Relaxed point defects in V8C7 (P4332)

Each is one defect in a periodic cell, named by the atoms that it adds and removes. Nearby atoms may have rearranged, and its site needn't be the most stable one. Unless it was free, the lattice is the bulk crystal's, which may come from another functional.

Lu in place of one V atom (C28LuV31), relaxed in r2SCAN:
60
Lattice="8.2999 0 0 0 8.2999 0 8.2999 8.2999 8.2999" pbc="T T T"
V 1.088 7.238 0.907
C 5.185 1.046 1.033
V 1.195 3.135 1.018
C 3.108 3.083 1.007
V 5.02 3.059 1.017
C 5.224 5.152 1.039
C 9.33 5.192 1.05
C 3.108 7.266 1.046
V 5.156 7.295 1.009
V 3.097 5.22 1.071
V 7.302 5.345 1.068
C 7.294 7.257 1.075
V 7.288 9.169 1.101
C 9.333 9.325 1.143
V 3.084 9.28 1.229
V 5.212 5.133 2.95
C 5.193 3.118 3.113
C 9.297 3.124 3.08
V 11.442 3.147 3.145
V 9.311 5.034 3.066
C 7.256 5.187 3.114
C 11.417 5.195 3.12
V 3.281 7.2 3.139
C 5.19 7.224 3.149
C 7.263 9.341 3.105
C 11.38 9.302 3.116
V 5.237 9.363 3.086
V 9.269 9.513 3.099
V 7.097 7.229 3.166
V 7.203 11.445 3.271
V 11.36 9.307 5.001
C 9.332 5.221 5.146
V 11.253 5.212 5.128
V 7.29 9.303 5.137
C 9.34 9.311 5.075
V 7.413 5.235 5.158
C 7.254 7.249 5.177
C 11.415 7.255 5.18
V 13.461 7.428 5.24
C 13.451 9.337 5.219
V 13.432 11.246 5.212
C 7.222 11.448 5.185
V 9.362 11.433 5.185
C 11.419 11.421 5.192
V 9.355 7.259 5.315
V 7.228 11.468 7.099
V 11.442 11.608 7.206
C 11.454 13.496 7.222
V 11.471 15.387 7.235
V 15.518 15.529 7.23
C 13.477 7.261 7.255
Lu 9.409 9.379 7.269
V 13.606 9.364 7.318
C 15.508 9.372 7.3
C 13.483 11.413 7.263
C 9.332 11.523 7.275
V 9.284 13.477 7.293
C 15.547 13.481 7.265
C 9.368 15.493 7.26
V 13.554 13.463 7.428
